Relaxed structures: amorphous Hf64Mg30Al6 oxide

A learned potential made each cell by melting and quenching, and DFT then relaxed it at 0 K.

A cell of the glass, with its volume free (Al2Hf24Mg11O62), relaxed in r2SCAN+rVV10:
99
Lattice="10.6304 0 0 0 10.6304 0 0 0 10.6304" pbc="T T T"
Hf 0.192 0.207 0.16
Mg 5.813 3.966 0.188
Hf 2.849 2.164 0.462
O 7.285 2.763 0.566
Hf 1.559 5.125 0.745
Hf 4.078 7.169 0.721
O 8.249 7.35 0.844
Hf 9.03 3.811 0.878
O 5.685 8.268 1.182
O 9.764 1.801 1.257
O 4.532 2.949 1.344
O 1.876 0.668 1.394
O 5.418 0.191 1.493
Hf 10.124 7.529 1.511
O 10.298 5.112 1.756
O 0.056 9.456 1.767
O 2.029 3.501 1.909
Mg 6.148 1.948 1.992
O 3.531 5.703 2.08
O 7.776 4.785 2.193
O 3.172 8.48 2.161
O 1.234 6.647 2.406
Mg 7.43 6.885 2.719
Hf 5.231 9.415 2.944
Hf 1.856 10.047 2.96
Hf 3.718 3.843 3.194
Hf 9.589 1.511 3.281
O 7.594 1.858 3.29
O 9.361 7.11 3.309
O 7.126 8.769 3.38
O 9.706 3.408 3.685
O 5.56 3.168 3.757
Hf 10.297 5.435 3.842
Hf 2.711 6.951 3.768
O 3.567 10.478 3.89
O 0.744 0.73 4.031
Hf 7.5 4.057 4.042
O 6.438 5.791 4.197
O 4.523 7.933 4.21
O 1.582 8.596 4.479
O 3.724 5.37 4.624
O 2.841 2.861 4.651
O 8.935 0.373 4.919
O 5.802 10.343 4.906
Mg 6.181 1.661 4.969
O 1.163 5.995 5.078
O 8.835 5.296 5.18
Hf 7.629 9.369 5.229
Mg 1.723 1.598 5.612
Hf 5.263 6.543 5.695
O 7.695 2.855 5.808
Hf 3.93 9.529 5.83
O 9.274 8.375 6.132
Mg 3.687 3.75 6.191
O 6.772 7.798 6.193
Hf 0.55 9.051 6.22
O 2.114 10.373 6.449
O 5.316 2.444 6.541
O 3.742 7.671 6.508
Mg 8.453 6.597 6.637
Hf 9.058 1.47 6.74
O 0.227 2.404 6.774
Al 1.274 5.96 6.841
O 5.045 5.01 6.97
O 7.647 10.518 7.079
O 2.434 4.78 7.425
O 1.18 7.629 7.431
O 10.228 10.436 7.433
Hf 6.758 3.781 7.511
O 4.545 10.306 7.499
O 2.776 2.15 7.593
O 10.576 5.187 7.738
O 7.303 5.625 7.92
Hf 4.718 1.514 8.212
O 8.256 2.515 8.306
Mg 2.046 0.332 8.436
Hf 1.153 3.365 8.373
Hf 8.604 9.327 8.361
O 9.018 7.329 8.656
Mg 3.947 5.035 8.821
O 5.409 3.394 9.005
Al 9.945 5.791 9.283
Mg 1.894 7.901 9.324
O 6.807 8.706 9.288
O 6.191 0.731 9.371
O 1.115 9.627 9.575
O 1.071 1.695 9.664
Hf 7.239 6.782 9.788
O 3.664 0.758 9.86
Mg 7.828 1.462 9.89
O 2.673 3.786 9.917
O 3.77 8.596 9.936
O 8.989 10.511 9.924
O 0.14 4.191 10.082
O 8.468 5.118 10.089
O 2.758 6.26 10.076
O 5.471 5.867 10.344
Hf 5.289 9.85 10.284
O 0.331 6.798 10.396

A cell of the glass, with its volume free (Al2Hf24Mg11O62), relaxed in r2SCAN+rVV10:
99
Lattice="10.6748 0 0 0 10.6748 0 0 0 10.6748" pbc="T T T"
Hf 8.831 3.806 0.114
Hf 10.384 0.179 0.246
Mg 1.508 8.046 0.204
O 5.022 5.846 0.335
Al 5.235 1.189 0.357
Mg 2.748 0.274 0.55
O 6.34 8.128 0.563
O 2.224 2.305 0.719
O 3.372 8.002 0.908
Mg 7.146 9.87 0.885
O 0.148 7.002 1.112
O 9.053 9.7 1.065
O 1.329 9.806 1.147
O 10.417 4.158 1.198
O 5.109 2.647 1.307
Hf 6.73 6.12 1.345
O 7.455 4.142 1.536
O 4.496 0.069 1.565
O 3.016 5.045 1.624
O 10.49 1.302 1.949
O 7.235 0.846 2.075
Hf 0.925 2.94 2.18
Al 4.001 3.684 2.232
Hf 3.517 6.871 2.542
O 8.167 7.14 2.479
Mg 9.051 0.142 2.786
Hf 6.784 2.608 2.85
Hf 10.201 7.419 2.889
O 5.554 6.75 2.978
Mg 1.804 9.564 3.165
O 2.769 3.03 3.289
O 5.379 4.108 3.321
O 1.655 7.281 3.359
O 10.544 9.331 3.465
O 3.743 8.788 3.577
Hf 4.667 10.62 3.582
O 8.356 2.959 3.95
O 2.803 0.538 4.142
Hf 6.997 7.661 4.134
O 6.497 9.58 4.093
O 0.488 2.857 4.167
O 10.454 5.837 4.23
O 5.827 1.469 4.388
O 3.542 5.814 4.419
O 8.732 0.388 4.722
O 7.374 5.622 4.767
O 8.869 7.858 4.932
Hf 5.346 5.117 5.063
Hf 1.657 5.983 5.12
Hf 2.296 2.338 5.152
Mg 9.845 9.55 5.233
Hf 9.541 2.29 5.33
Mg 4.039 8.338 5.445
O 4.168 3.479 5.706
Hf 9.076 5.94 5.725
O 5.619 7.233 5.69
Hf 6.919 0.276 5.803
O 0.611 1.103 5.899
O 4.798 10.117 5.967
O 1.674 4.178 6.11
O 2.492 7.489 6.146
O 9.437 4.058 6.447
O 8.29 1.578 6.859
O 6.185 4.519 6.933
O 0.355 6.294 6.88
O 0 9.178 6.902
O 7.536 9.505 7.063
O 3.086 1.747 7.339
Mg 6.33 7.979 7.393
O 5.893 1.257 7.548
Hf 4.927 3.044 7.481
O 8.278 6.807 7.466
Hf 0.629 0.308 7.743
Hf 0.398 4.343 7.789
Hf 1.477 7.862 7.831
O 2.337 9.748 7.784
Hf 4.181 10.633 7.841
Mg 9.137 8.738 8.05
O 0.558 2.391 8.16
Hf 7.354 5.308 8.494
O 5.028 9.024 8.588
O 5.864 6.568 8.691
Hf 7.871 1.343 8.842
O 9.525 10.613 8.86
O 4.054 3.66 9.12
O 9.581 4.833 9.097
O 7.318 3.313 9.167
O 1.652 4.414 9.347
O 2.72 7.116 9.28
O 0.008 8.006 9.276
Hf 2.329 2.47 9.356
O 1.367 0.569 9.654
O 3.975 0.963 9.752
O 6.601 0.491 10.145
Hf 4.78 7.68 10.081
Mg 3.24 5.193 10.231
Mg 9.865 6.516 10.224
O 9.162 1.886 10.377
O 7.973 5.916 10.425

A cell of the glass, with its volume free (Al2Hf24Mg12O63), relaxed in r2SCAN+rVV10:
101
Lattice="10.6867 0 0 0 10.6867 0 0 0 10.6867" pbc="T T T"
Hf 4.374 4.541 0.161
Mg 7.274 2.892 0.307
O 0.738 0.376 0.377
Hf 2.137 6.687 0.413
O 3.805 10.343 0.595
Hf 10.183 1.903 0.848
O 0.298 5.895 0.903
Mg 4.652 1.427 1.037
O 6.146 4.535 1.047
O 8.429 6.47 1.033
O 0.616 8.4 1.026
O 8.954 3.642 1.226
O 2.842 4.753 1.448
Hf 4.951 8.909 1.644
Mg 2.208 0.238 1.704
O 3.223 7.775 1.673
O 6.283 2.062 1.92
O 0.681 2.814 2.228
Hf 10.073 7.363 2.227
O 9.115 1.039 2.438
Hf 7.027 5.719 2.423
O 3.222 1.793 2.484
Al 2.311 3.383 2.532
O 6.09 7.536 2.653
O 6.666 10.063 2.676
Al 7.368 0.991 2.758
Mg 9.649 3.534 3.14
O 9.4 9.15 3.133
O 3.981 9.772 3.213
Mg 2.377 8.462 3.407
O 1.381 10.322 3.413
O 8.393 6.952 3.494
O 0.827 7.125 3.541
Mg 6.067 3.265 3.623
O 7.888 4.418 3.661
O 5.481 5.179 3.837
Hf 10.24 0.123 4.018
Hf 7.461 8.707 3.952
O 2.468 4.214 4.118
O 7.26 1.874 4.27
Hf 3.673 0.597 4.459
O 10.422 4.864 4.507
O 10.064 2.091 4.613
O 4.562 2.464 4.655
O 3.165 7.16 4.661
Mg 8.705 5.817 4.954
Hf 1.543 5.881 5.003
Hf 4.931 6.437 5.201
O 8.167 10.298 5.179
O 2.134 1.711 5.292
O 5.94 8.206 5.317
O 5.408 0.195 5.593
Hf 3.239 3.356 5.799
Hf 10.099 3.424 6.032
O 8.766 7.693 6.049
O 10.658 10.37 6.047
Hf 7.089 1.372 6.109
O 2.977 10.058 6.118
O 3.57 5.302 6.409
O 1.286 4.192 6.559
O 0.97 6.919 6.602
O 8.947 5.103 6.692
O 8.319 2.808 6.787
Hf 1.505 0.684 6.933
Hf 5.114 9.387 6.891
Hf 8.894 9.481 6.923
O 5.952 5.93 6.985
O 5.756 2.586 7.079
Mg 1.89 8.377 7.493
O 0.151 2.159 7.597
Hf 9.844 6.641 7.607
O 2.871 2.398 7.735
Mg 7.122 4.349 7.685
O 3.906 7.953 7.7
O 8.218 0.549 7.842
O 6.924 9.199 7.864
O 10.322 8.644 8.12
Hf 4.361 6.003 8.259
O 4.649 0.03 8.391
Mg 9.056 2.226 8.622
Hf 1.382 3.74 8.623
O 1.698 10.269 8.59
Hf 4.723 2.084 8.713
O 0.102 5.294 8.786
O 5.222 4.234 8.956
O 8.589 6.541 9.164
O 2.694 5.092 9.334
O 8.098 3.833 9.365
Mg 3.406 9.617 9.509
O 1.937 8.02 9.586
Hf 7.288 10.508 9.62
O 0.095 3.145 10.033
Hf 0.278 9.391 10.015
O 6.105 1.451 10.053
O 8.907 9.341 10.2
O 4.404 6.529 10.286
O 8.622 1.293 10.352
O 3.745 2.639 10.444
Hf 9.437 5.014 10.384
Mg 7.718 7.744 10.362
O 6.238 9.055 10.681

A cell of the glass, with its volume free (Al2Hf24Mg11O62), relaxed in r2SCAN+rVV10:
99
Lattice="10.5297 0 0 0 10.5297 0 0 0 10.5297" pbc="T T T"
O 1.252 3.147 0.072
O 4.904 6.277 0.13
O 4.129 8.86 0.193
Mg 0.208 9.804 0.433
Hf 9.656 3.103 0.579
Hf 4.497 4.245 0.605
O 7.882 7.095 0.752
Hf 3.183 7.24 0.845
Al 8.221 8.875 0.827
O 5.611 2.606 1.016
O 2.588 5.294 1.033
O 6.753 9.718 0.953
O 8.126 4.459 1.341
Hf 3.168 10.239 1.253
O 8.275 1.888 1.487
O 1.527 0.901 1.588
O 1.736 8.672 1.587
O 10.364 6.599 1.848
O 9.473 9.401 2.016
O 5.42 4.835 2.326
O 0.035 3.529 2.445
Hf 6.9 3.163 2.531
Hf 8.405 6.132 2.466
O 4.015 7.456 2.628
Mg 1.326 5.125 2.689
Mg 6.011 9.449 2.655
O 4.269 10.293 2.896
Mg 8.736 0.589 3.028
O 2.779 3.601 2.978
O 6.939 7.669 3.069
Hf 1.34 2.186 3.237
Hf 0.383 8.18 3.253
Hf 5.295 6.375 3.597
O 5.509 2.411 3.84
O 7.321 5.018 3.91
O 8.087 2.341 4.006
O 7.205 10.207 4.045
O 9.26 6.936 4.085
O 10.393 1.095 4.248
O 1.312 6.583 4.176
O 1.67 9.497 4.269
O 2.73 1.583 4.634
Hf 3.978 3.371 4.592
O 3.998 5.447 4.776
O 9.756 9.175 4.77
Hf 3.53 10.171 4.787
Hf 7.859 8.43 4.864
O 0.898 3.461 5.106
Mg 6.63 1.35 5.209
Hf 9.484 2.686 5.376
O 6.296 6.969 5.377
O 4.216 8.37 5.365
Mg 2.767 6.896 5.524
Mg 10.388 6.43 5.727
Hf 0.47 10.307 5.882
O 4.865 0.677 5.968
Hf 7.287 5.291 5.951
O 5.987 3.801 6.08
O 9.107 4.517 6.315
O 8.126 1.693 6.534
O 3.353 3.525 6.549
O 8.661 7.133 6.461
O 1.078 7.747 6.741
O 7.047 9.079 6.658
O 2.375 10.129 6.737
O 0.157 1.706 6.826
Al 1.58 3.06 6.774
Hf 5.344 7.856 7.079
O 3.561 6.967 7.515
O 9.717 9.858 7.466
O 6.089 5.87 7.686
Hf 4.018 0.813 7.751
Hf 4.915 4.062 7.813
O 0.912 4.377 7.808
O 2.31 1.895 8.027
Hf 8.434 8.342 8.04
Hf 2.276 8.425 8.17
O 4.413 9.423 8.194
Hf 8.908 1.105 8.299
O 5.335 2.187 8.322
Mg 9.467 4.581 8.324
O 8.617 6.351 8.841
O 6.554 8.032 8.95
O 7.293 0.366 9.083
O 8.592 2.982 9.189
O 3.491 4.184 9.303
Hf 1.636 4.918 9.622
O 1.661 9.845 9.59
O 6.08 4.252 9.667
O 1.684 7.021 9.684
Hf 1.699 1.407 9.819
Hf 6.768 6.156 9.764
Mg 5.769 9.642 9.811
Mg 6.677 2.24 9.882
O 10.195 1.108 10.047
O 9.354 8.725 9.97
O 3.653 0.948 10.234
O 10.214 4.932 10.178
Mg 9.926 6.825 10.409

A cell of the glass, with its volume free (Al2Hf24Mg11O62), relaxed in r2SCAN+rVV10:
99
Lattice="10.5497 0 0 0 10.5497 0 0 0 10.5497" pbc="T T T"
O 9.949 8.36 0.112
Mg 6.953 0.858 0.226
O 3.103 1.708 0.184
O 3.419 4.352 0.178
O 7.654 7.043 0.277
Mg 1.684 5.525 0.693
Hf 3.188 9.089 0.947
O 6.048 2.655 1.027
O 2.909 7.086 0.995
O 0.849 3.608 1.078
Hf 6.418 8.398 1.051
O 8.63 4.491 1.196
Hf 9.423 6.55 1.189
Hf 9.986 10.241 1.158
O 9.635 1.771 1.33
O 4.917 10.224 1.272
O 7.93 9.843 1.519
Hf 6.678 4.506 1.555
Hf 2.703 2.968 1.7
O 5.444 6.271 1.678
O 1.401 9.707 1.657
O 0.594 6.647 2.245
Al 10.263 2.823 2.627
O 2.81 4.87 2.692
O 3.822 1.714 2.966
Hf 3.945 6.746 2.988
O 8.3 7.05 2.975
O 6.006 8.618 3.048
O 3.456 8.828 3.049
O 9.924 9.403 3.031
O 1.332 2.171 3.066
Hf 4.94 10.46 3.323
O 10.364 4.409 3.42
Al 1.259 5.469 3.489
O 6.608 4.599 3.554
Hf 1.224 8.688 3.561
Hf 8.018 9.1 3.716
O 6.838 0.348 3.782
O 9.242 2.365 4.1
O 2.213 6.911 4.144
Hf 2.489 1.591 4.589
O 4.89 6.321 4.647
Hf 7.457 6.103 4.687
O 1.697 10.27 4.699
Mg 5.245 4.227 5.02
O 0.197 7.867 5.144
O 4.174 0.393 5.21
Hf 7.83 1.44 5.197
O 1.395 4.828 5.158
O 7.342 7.992 5.325
O 6.236 2.61 5.426
Hf 10.146 3.762 5.43
O 8.741 10.13 5.408
O 3.685 3.033 5.666
O 8.887 5.239 5.679
O 1.176 2.367 5.972
Hf 1.46 6.664 6.278
O 6.29 5.474 6.386
Mg 2.713 9.876 6.378
O 2.963 8.022 6.514
Mg 10.153 9.049 6.512
Hf 4.691 6.959 6.671
O 9.071 2.253 6.753
Mg 7.339 9.355 6.804
Hf 4.999 1.778 6.881
O 3.182 5.541 6.917
O 6.773 0.752 6.995
Hf 2.221 3.793 7.029
O 0.529 4.853 7.325
O 5.519 8.753 7.328
O 1.005 10.407 7.482
O 3.691 0.327 7.718
O 0.436 7.535 7.811
O 5.849 3.362 8.037
O 8.992 9.647 8.012
Mg 7.601 2.547 8.074
O 8.111 6.891 8.14
Hf 9.879 0.903 8.154
O 3.35 2.706 8.312
Mg 9.819 5.907 8.34
Hf 6.833 5.408 8.36
O 5.061 6.38 8.528
O 8.527 4.222 8.818
O 0.635 2.48 8.871
Hf 4.992 9.712 8.971
Hf 2.204 1.039 9.076
Mg 0.791 8.883 9.167
O 5.475 1.157 9.338
Mg 8.359 8.351 9.372
O 8.545 1.668 9.549
O 2.745 9.592 9.595
O 6.843 9.548 9.825
O 0.37 0.185 9.909
Hf 4.83 3.043 9.863
O 5.998 4.755 10.176
O 10.465 5.541 10.222
Hf 9.792 3.374 10.278
Mg 4.471 6.169 10.411
O 4.797 8.189 10.369

A cell of the glass, with its volume free (Al4Hf23Mg11O63), relaxed in r2SCAN+rVV10:
101
Lattice="10.6142 0 0 0 10.6142 0 0 0 10.6142" pbc="T T T"
Mg 4.06 2.317 0.129
O 1.862 9.419 0.095
Hf 6.421 0.594 0.379
O 2.239 1.836 0.375
Hf 8.861 3.267 0.58
O 3.915 4.301 0.552
Hf 6.395 7.984 0.692
O 5.066 9.611 0.758
O 0.069 2.739 0.962
O 9.851 9.009 1.051
Hf 9.453 6.767 1.285
O 0.808 6.994 1.418
O 5.407 2.075 1.476
Hf 2.497 5.835 1.474
O 6.519 6.075 1.642
Hf 5.616 4.3 1.855
O 7.543 3.48 2.035
Hf 1.101 9.091 1.99
O 7.465 0.403 2.153
Al 4.09 9.42 2.248
Hf 1.347 1.835 2.379
O 8.033 7.95 2.399
O 2.845 7.99 2.405
O 2.535 10.548 2.417
O 1.8 4.175 2.668
O 9.557 5.368 2.771
O 0.031 0.352 2.881
O 4.096 5.434 2.885
O 5.285 8.06 2.853
Mg 8.957 9.702 2.851
O 4.875 10.592 3.367
Hf 6.268 1.37 3.474
O 0.041 8.386 3.614
O 10.521 2.754 3.698
Hf 6.776 7.107 3.691
O 5.334 3.226 3.781
Mg 3.414 3.72 3.768
Mg 8.237 4.113 3.753
Mg 3.672 7.182 3.991
O 2.505 2.018 4.106
Hf 0.362 4.685 4.095
Mg 3.264 0.206 4.366
O 8.027 2.264 4.428
O 6.761 5.244 4.445
Hf 9.977 1.134 4.843
O 1.621 6.274 4.799
Al 1.111 8.004 4.895
O 8.757 10.21 4.901
O 2.656 8.961 4.985
O 9.328 4.71 5.291
O 6.826 7.956 5.447
O 6.351 0.636 5.461
O 3.476 3.955 5.731
O 4.267 6.385 5.659
Hf 5.404 4.672 5.835
O 1.016 0.605 5.897
O 1.026 3.822 6.052
O 3.459 0.542 6.345
Hf 7.393 2.134 6.333
Hf 2.348 2.234 6.394
O 0.777 8.454 6.544
Hf 7.322 9.621 6.477
Al 2.021 9.807 6.534
O 9.531 2.117 6.677
Hf 2.418 5.507 6.738
O 5.664 2.965 6.88
Mg 5.122 7.474 7.108
Hf 9.782 4.34 7.188
Mg 10.054 7.413 7.498
O 5.64 9.27 7.499
O 0.638 5.771 7.569
O 5.762 5.584 7.658
O 8.707 6.019 7.684
O 7.697 0.776 7.768
O 8.667 8.826 7.755
O 7.911 3.604 7.919
Mg 4.448 0.055 7.992
O 3.313 6.9 8.027
O 1.949 1.923 8.326
O 2.564 9.654 8.253
O 3.023 4.298 8.379
Al 9.155 1.642 8.522
Mg 6.337 2.777 8.827
O 10.127 3.147 9.03
O 10.179 0.364 9.243
Hf 7.456 5.74 9.153
O 0.109 7.864 9.297
O 5.125 1.309 9.448
Hf 4.342 5.488 9.415
Hf 2.07 7.969 9.383
Mg 1.581 0.356 9.528
O 5.825 7.006 9.661
Hf 9.246 9.229 9.662
Hf 1.344 3.311 9.82
O 6.11 4.324 10.033
O 7.889 1.891 10.076
O 8.2 7.352 10.331
O 7.375 9.611 10.35
O 1.467 5.09 10.517
O 8.919 5.113 10.595
O 3.403 6.902 10.592
